Relaxed structures: Ni(111) on NaTaO3(010) (orthorhombic perovskite structure)

The metal film is strained to fit the substrate, and the learned potential PET-MAD placed it. DFT then relaxed the substrate's upper half and the film's two nearest planes, with the rest of the film rigid.

The substrate's slab alone (40 Na, 120 O and 40 Ta atoms), relaxed in r2SCAN+rVV10:
200
Lattice="-10.8696 5.5038 0 -5.4348 -11.0076 0 0 0 34.8128" pbc="T T F"
Na -12.353 -7.027 5.5
Na -6.918 -7.027 5.5
Na -12.353 -1.523 5.5
Na -6.918 -1.523 5.5
Na -1.484 -1.523 5.5
O -10.575 -8.136 5.948
O -5.14 -8.136 5.948
O -14.113 -5.856 5.887
O -8.678 -5.856 5.887
O -3.243 -5.856 5.887
O -10.575 -2.632 5.948
O -5.14 -2.632 5.948
O -8.678 -0.352 5.887
O -3.243 -0.352 5.887
O -10.575 2.871 5.948
Na -7.053 -9.803 6.636
Na -12.488 -4.299 6.636
Na -7.053 -4.299 6.636
Na -12.488 1.205 6.636
Na -7.053 1.205 6.636
Ta -9.627 -6.979 6.962
Ta -4.192 -6.979 6.962
Ta -9.627 -1.475 6.962
Ta -4.192 -1.475 6.962
Ta -9.627 4.029 6.962
O -8.02 -8.038 7.484
O -11.071 -5.732 7.498
O -5.636 -5.732 7.498
O -13.454 -2.534 7.484
O -8.02 -2.534 7.484
O -2.585 -2.534 7.484
O -11.071 -0.229 7.498
O -5.636 -0.229 7.498
O -0.201 -0.229 7.498
O -8.02 2.97 7.484
O -9.726 -7.124 9.1
O -4.291 -7.124 9.1
O -9.726 -1.62 9.1
O -4.291 -1.62 9.1
O -9.726 3.884 9.1
O -14.679 -4.371 9.268
O -9.244 -4.371 9.268
O -3.81 -4.371 9.268
O -9.244 1.133 9.268
O -3.81 1.133 9.268
Ta -16.246 -5.419 9.435
Ta -10.811 -5.419 9.435
Ta -5.377 -5.419 9.435
Ta -10.811 0.085 9.435
Ta -5.377 0.085 9.435
Ta -8.075 -8.197 9.454
Ta -13.509 -2.694 9.454
Ta -8.075 -2.694 9.454
Ta -2.64 -2.694 9.454
Ta -8.075 2.81 9.454
O -6.566 -9.428 9.598
O -12.001 -3.925 9.598
O -6.566 -3.925 9.598
O -12.001 1.579 9.598
O -6.566 1.579 9.598
O -12.395 -6.698 9.819
O -6.96 -6.698 9.819
O -12.395 -1.195 9.819
O -6.96 -1.195 9.819
O -1.525 -1.195 9.819
O -8.55 -8.323 11.369
Na -10.887 -8.063 11.358
Na -5.452 -8.063 11.358
O -15.903 -5.614 11.372
O -10.468 -5.614 11.372
O -5.033 -5.614 11.372
Na -13.561 -5.342 11.366
Na -8.126 -5.342 11.366
Na -2.691 -5.342 11.366
O -13.985 -2.819 11.369
O -8.55 -2.819 11.369
O -3.115 -2.819 11.369
Na -10.887 -2.559 11.358
Na -5.452 -2.559 11.358
O -10.468 -0.11 11.372
O -5.033 -0.11 11.372
Na -8.126 0.162 11.366
Na -2.691 0.162 11.366
O -8.55 2.685 11.369
Na -10.887 2.945 11.358
O -6.576 -9.417 13.015
O -12.446 -6.665 13.015
O -7.011 -6.665 13.015
O -12.011 -3.914 13.015
O -6.576 -3.914 13.015
O -12.446 -1.162 13.015
O -7.011 -1.162 13.015
O -1.577 -1.162 13.015
O -12.011 1.59 13.015
O -6.576 1.59 13.015
Ta -8.152 -8.256 13.304
Ta -10.87 -5.504 13.304
Ta -5.435 -5.504 13.304
Ta -13.587 -2.752 13.304
Ta -8.152 -2.752 13.304
Ta -2.717 -2.752 13.304
Ta -10.87 0 13.304
Ta -5.435 0 13.304
Ta 0 0 13.304
Ta -8.152 2.752 13.304
O -9.737 -7.101 13.57
O -4.302 -7.103 13.567
O -14.724 -4.347 13.615
O -9.291 -4.344 13.618
O -3.853 -4.345 13.607
O -9.73 -1.594 13.577
O -4.298 -1.591 13.588
O -9.29 1.164 13.624
O -3.862 1.159 13.621
O -9.725 3.907 13.588
Na -5.421 -8.39 15.245
O -7.766 -8.112 15.237
Na -13.6 -5.678 15.247
O -11.264 -5.452 15.241
O -5.815 -5.445 15.244
Na -10.858 -2.889 15.249
O -13.2 -2.611 15.23
O -7.761 -2.639 15.24
O -2.331 -2.647 15.241
Na -2.728 -0.205 15.23
O -11.249 0.05 15.244
O -5.865 0.052 15.244
O -0.416 0.053 15.22
Na -10.868 2.59 15.224
Na -5.373 2.596 15.235
O -7.704 2.861 15.235
Na -8.161 -5.7 15.268
Na -5.411 -2.909 15.258
Na -13.608 -0.178 15.266
Na -8.188 -0.196 15.256
O -9.68 3.929 16.739
O -4.25 -7.049 16.814
O -4.232 -1.554 16.831
O -9.655 -1.544 16.814
O -9.713 -7.065 16.86
O -3.849 1.169 16.872
O -14.727 -4.329 16.979
O -9.299 -4.338 17.008
O -3.849 -4.325 17.042
Ta -5.342 -0.026 17.136
O -9.269 1.187 17.053
Ta -8.106 2.714 17.145
Ta -10.808 5.441 17.136
Ta -8.108 -8.358 17.192
Ta -10.824 -5.552 17.159
Ta -5.368 -5.541 17.181
Ta -13.553 -2.828 17.169
Ta -8.124 -2.841 17.165
Ta -2.663 -2.82 17.191
Ta -10.802 -0.035 17.173
O -6.531 -9.407 17.338
O -11.972 -3.858 17.305
O -6.546 -3.895 17.314
O -11.951 1.616 17.326
O -6.526 1.633 17.392
O -7.012 -6.65 17.513
O -12.533 -6.543 17.49
O -6.962 -1.183 17.522
O -1.55 -1.159 17.502
O -12.434 -1.133 17.517
O -8.345 -8.095 19.102
O -10.867 -5.639 19.145
O -8.299 -2.593 19.148
O -2.815 -2.565 19.149
O -13.794 -2.541 19.109
O -10.722 -0.24 19.133
O -5.3 -0.153 19.11
O -8.284 2.997 19.102
O -10.654 5.211 19.061
O -5.344 -5.68 19.153
Ta -6.941 -6.782 19.645
Ta -6.797 -1.402 19.607
Ta -12.59 -6.469 19.66
Ta -1.23 -1.484 19.684
Ta -12.324 -1.327 19.651
Na -15.379 -3.924 19.895
Na -6.488 1.598 19.861
Na -9.596 1.439 19.952
Na -9.651 -4.103 20.141
Na -4.131 -4.041 20.101
O -8.001 -5.709 20.637
O -13.67 -5.351 20.573
O -7.723 -0.163 20.593
O -5.993 -7.884 20.736
Na -9.683 -7.179 20.739
O -11.353 -2.45 20.701
O -5.736 -2.416 20.667
O -13.275 -0.182 20.678
O -11.054 2.895 20.655
Na -4.039 -0.938 20.817
O -11.811 -7.506 20.94
Na -9.553 -1.297 20.934
O -1.954 -0.426 20.925
Na -4.174 -6.822 21.119
Na -9.708 4.372 21.577

The substrate's slab alone (40 Na, 120 O and 40 Ta atoms), relaxed in r2SCAN+rVV10:
200
Lattice="-10.8696 5.5038 0 -5.4348 -11.0076 0 0 0 34.8128" pbc="T T F"
Na -12.353 -7.027 5.5
Na -6.918 -7.027 5.5
Na -12.353 -1.523 5.5
Na -6.918 -1.523 5.5
Na -1.484 -1.523 5.5
O -10.575 -8.136 5.948
O -5.14 -8.136 5.948
O -14.113 -5.856 5.887
O -8.678 -5.856 5.887
O -3.243 -5.856 5.887
O -10.575 -2.632 5.948
O -5.14 -2.632 5.948
O -8.678 -0.352 5.887
O -3.243 -0.352 5.887
O -10.575 2.871 5.948
Na -7.053 -9.803 6.636
Na -12.488 -4.299 6.636
Na -7.053 -4.299 6.636
Na -12.488 1.205 6.636
Na -7.053 1.205 6.636
Ta -9.627 -6.979 6.962
Ta -4.192 -6.979 6.962
Ta -9.627 -1.475 6.962
Ta -4.192 -1.475 6.962
Ta -9.627 4.029 6.962
O -8.02 -8.038 7.484
O -11.071 -5.732 7.498
O -5.636 -5.732 7.498
O -13.454 -2.534 7.484
O -8.02 -2.534 7.484
O -2.585 -2.534 7.484
O -11.071 -0.229 7.498
O -5.636 -0.229 7.498
O -0.201 -0.229 7.498
O -8.02 2.97 7.484
O -9.726 -7.124 9.1
O -4.291 -7.124 9.1
O -9.726 -1.62 9.1
O -4.291 -1.62 9.1
O -9.726 3.884 9.1
O -14.679 -4.371 9.268
O -9.244 -4.371 9.268
O -3.81 -4.371 9.268
O -9.244 1.133 9.268
O -3.81 1.133 9.268
Ta -16.246 -5.419 9.435
Ta -10.811 -5.419 9.435
Ta -5.377 -5.419 9.435
Ta -10.811 0.085 9.435
Ta -5.377 0.085 9.435
Ta -8.075 -8.197 9.454
Ta -13.509 -2.694 9.454
Ta -8.075 -2.694 9.454
Ta -2.64 -2.694 9.454
Ta -8.075 2.81 9.454
O -6.566 -9.428 9.598
O -12.001 -3.925 9.598
O -6.566 -3.925 9.598
O -12.001 1.579 9.598
O -6.566 1.579 9.598
O -12.395 -6.698 9.819
O -6.96 -6.698 9.819
O -12.395 -1.195 9.819
O -6.96 -1.195 9.819
O -1.525 -1.195 9.819
O -8.55 -8.323 11.369
Na -10.887 -8.063 11.358
Na -5.452 -8.063 11.358
O -15.903 -5.614 11.372
O -10.468 -5.614 11.372
O -5.033 -5.614 11.372
Na -13.561 -5.342 11.366
Na -8.126 -5.342 11.366
Na -2.691 -5.342 11.366
O -13.985 -2.819 11.369
O -8.55 -2.819 11.369
O -3.115 -2.819 11.369
Na -10.887 -2.559 11.358
Na -5.452 -2.559 11.358
O -10.468 -0.11 11.372
O -5.033 -0.11 11.372
Na -8.126 0.162 11.366
Na -2.691 0.162 11.366
O -8.55 2.685 11.369
Na -10.887 2.945 11.358
O -6.576 -9.417 13.015
O -12.446 -6.665 13.015
O -7.011 -6.665 13.015
O -12.011 -3.914 13.015
O -6.576 -3.914 13.015
O -12.446 -1.162 13.015
O -7.011 -1.162 13.015
O -1.577 -1.162 13.015
O -12.011 1.59 13.015
O -6.576 1.59 13.015
Ta -8.152 -8.256 13.304
Ta -10.87 -5.504 13.304
Ta -5.435 -5.504 13.304
Ta -13.587 -2.752 13.304
Ta -8.152 -2.752 13.304
Ta -2.717 -2.752 13.304
Ta -10.87 0 13.304
Ta -5.435 0 13.304
Ta 0 0 13.304
Ta -8.152 2.752 13.304
O -9.733 -7.1 13.576
O -4.299 -7.1 13.576
O -14.725 -4.345 13.618
O -9.29 -4.345 13.618
O -3.855 -4.345 13.618
O -9.733 -1.596 13.576
O -4.299 -1.596 13.576
O -9.29 1.159 13.618
O -3.855 1.159 13.618
O -9.733 3.907 13.576
Na -5.409 -8.415 15.24
O -7.753 -8.134 15.237
O -11.269 -5.444 15.239
O -5.835 -5.444 15.239
Na -10.844 -2.911 15.24
Na -5.409 -2.911 15.24
O -13.188 -2.63 15.237
O -7.753 -2.63 15.237
O -2.318 -2.63 15.237
O -11.269 0.06 15.239
O -5.835 0.06 15.239
O -0.4 0.06 15.239
Na -10.844 2.593 15.24
Na -5.409 2.593 15.24
O -7.753 2.874 15.237
Na -13.603 -5.696 15.255
Na -8.168 -5.696 15.255
Na -13.603 -0.192 15.255
Na -8.168 -0.192 15.255
Na -2.734 -0.192 15.255
O -9.68 -7.059 16.793
O -4.246 -7.059 16.793
O -9.68 -1.555 16.793
O -4.246 -1.555 16.793
O -9.68 3.948 16.793
O -14.721 -4.328 17.009
O -9.286 -4.328 17.009
O -3.851 -4.328 17.009
O -9.286 1.176 17.009
O -3.851 1.176 17.009
Ta -8.095 -8.338 17.174
Ta -10.794 -5.561 17.156
Ta -5.359 -5.561 17.156
Ta -13.53 -2.835 17.174
Ta -8.095 -2.835 17.174
Ta -2.66 -2.835 17.174
Ta -10.794 -0.057 17.156
Ta -5.359 -0.057 17.156
Ta -8.095 2.669 17.174
Ta -10.794 5.447 17.156
O -6.529 -9.385 17.334
O -11.963 -3.882 17.334
O -6.529 -3.882 17.334
O -11.963 1.622 17.334
O -6.529 1.622 17.334
O -12.448 -6.631 17.511
O -7.013 -6.631 17.511
O -12.448 -1.127 17.511
O -7.013 -1.127 17.511
O -1.579 -1.127 17.511
O -8.353 -8.027 19.11
O -10.745 -5.713 19.126
O -5.311 -5.713 19.126
O -13.788 -2.524 19.11
O -8.353 -2.524 19.11
O -2.918 -2.524 19.11
O -10.745 -0.209 19.126
O -5.311 -0.209 19.126
O -8.353 2.98 19.11
O -10.745 5.295 19.126
Ta -12.352 -6.773 19.648
Ta -6.918 -6.773 19.648
Ta -12.352 -1.269 19.648
Ta -6.918 -1.269 19.648
Ta -1.483 -1.269 19.648
Na -15.216 -3.946 19.97
Na -9.781 -3.946 19.97
Na -4.346 -3.946 19.97
Na -9.781 1.558 19.97
Na -4.347 1.558 19.97
O -11.4 -7.891 20.726
O -5.965 -7.891 20.726
O -13.305 -5.617 20.659
O -7.87 -5.617 20.659
O -11.4 -2.387 20.726
O -5.965 -2.387 20.726
O -13.305 -0.113 20.659
O -7.87 -0.113 20.659
O -2.435 -0.113 20.659
O -11.4 3.116 20.726
Na -9.646 -6.717 21.133
Na -4.211 -6.717 21.133
Na -9.646 -1.213 21.133
Na -4.211 -1.213 21.133
Na -9.646 4.291 21.133

The strained film alone (120 Ni atoms), relaxed in r2SCAN+rVV10:
120
Lattice="-10.8696 5.5038 0 -5.4348 -11.0076 0 0 0 34.8128" pbc="T T F"
Ni -5.268 -10.273 23.3
Ni -7.441 -9.172 23.3
Ni -9.615 -8.072 23.3
Ni -5.449 -7.888 23.3
Ni -11.789 -6.971 23.3
Ni -7.623 -6.787 23.3
Ni -3.456 -6.604 23.3
Ni -13.963 -5.87 23.3
Ni -9.797 -5.687 23.3
Ni -5.63 -5.503 23.3
Ni -11.97 -4.586 23.3
Ni -7.804 -4.402 23.3
Ni -3.637 -4.219 23.3
Ni -14.144 -3.485 23.3
Ni -9.978 -3.302 23.3
Ni -5.811 -3.118 23.3
Ni -1.644 -2.935 23.3
Ni -12.152 -2.201 23.3
Ni -7.985 -2.017 23.3
Ni -3.818 -1.834 23.3
Ni -10.159 -0.917 23.3
Ni -5.992 -0.733 23.3
Ni -1.825 -0.55 23.3
Ni -12.333 0.184 23.3
Ni -8.166 0.368 23.3
Ni -3.999 0.551 23.3
Ni -10.34 1.468 23.3
Ni -6.173 1.652 23.3
Ni -8.347 2.753 23.3
Ni -10.521 3.853 23.3
Ni -6.657 -10.322 25.307
Ni -8.831 -9.221 25.307
Ni -4.664 -9.038 25.307
Ni -11.005 -8.121 25.307
Ni -6.838 -7.937 25.307
Ni -13.179 -7.02 25.307
Ni -9.012 -6.837 25.307
Ni -4.845 -6.653 25.307
Ni -15.353 -5.919 25.307
Ni -11.186 -5.736 25.307
Ni -7.019 -5.552 25.307
Ni -2.853 -5.369 25.307
Ni -13.36 -4.635 25.307
Ni -9.193 -4.452 25.307
Ni -5.027 -4.268 25.307
Ni -11.367 -3.351 25.307
Ni -7.2 -3.167 25.307
Ni -3.034 -2.984 25.307
Ni -13.541 -2.25 25.307
Ni -9.374 -2.067 25.307
Ni -5.208 -1.883 25.307
Ni -1.041 -1.7 25.307
Ni -11.548 -0.966 25.307
Ni -7.382 -0.782 25.307
Ni -3.215 -0.599 25.307
Ni -9.556 0.318 25.307
Ni -5.389 0.502 25.307
Ni -11.729 1.419 25.307
Ni -7.563 1.603 25.307
Ni -9.737 2.703 25.307
Ni -6.057 -9.092 27.326
Ni -8.231 -7.991 27.326
Ni -4.064 -7.808 27.326
Ni -10.405 -6.891 27.326
Ni -6.238 -6.707 27.326
Ni -12.579 -5.79 27.326
Ni -8.412 -5.606 27.326
Ni -4.245 -5.423 27.326
Ni -14.752 -4.689 27.326
Ni -10.586 -4.506 27.326
Ni -6.419 -4.322 27.326
Ni -2.252 -4.139 27.326
Ni -12.76 -3.405 27.326
Ni -8.593 -3.221 27.326
Ni -4.426 -3.038 27.326
Ni -10.767 -2.121 27.326
Ni -6.6 -1.937 27.326
Ni -2.434 -1.754 27.326
Ni -12.941 -1.02 27.326
Ni -8.774 -0.836 27.326
Ni -4.608 -0.653 27.326
Ni -0.441 -0.47 27.326
Ni -10.948 0.264 27.326
Ni -6.781 0.448 27.326
Ni -2.615 0.631 27.326
Ni -8.955 1.549 27.326
Ni -4.789 1.732 27.326
Ni -11.129 2.649 27.326
Ni -6.963 2.833 27.326
Ni -9.137 3.934 27.326
Ni -5.272 -10.254 29.327
Ni -7.446 -9.153 29.327
Ni -9.62 -8.052 29.327
Ni -5.453 -7.869 29.327
Ni -11.793 -6.952 29.327
Ni -7.627 -6.768 29.327
Ni -3.46 -6.585 29.327
Ni -13.967 -5.851 29.327
Ni -9.801 -5.667 29.327
Ni -5.634 -5.484 29.327
Ni -11.975 -4.567 29.327
Ni -7.808 -4.383 29.327
Ni -3.641 -4.2 29.327
Ni -14.149 -3.466 29.327
Ni -9.982 -3.283 29.327
Ni -5.815 -3.099 29.327
Ni -1.649 -2.916 29.327
Ni -12.156 -2.182 29.327
Ni -7.989 -1.998 29.327
Ni -3.823 -1.815 29.327
Ni -10.163 -0.898 29.327
Ni -5.996 -0.714 29.327
Ni -1.83 -0.531 29.327
Ni -12.337 0.203 29.327
Ni -8.17 0.387 29.327
Ni -4.004 0.57 29.327
Ni -10.344 1.487 29.327
Ni -6.178 1.671 29.327
Ni -8.352 2.772 29.327
Ni -10.525 3.872 29.327
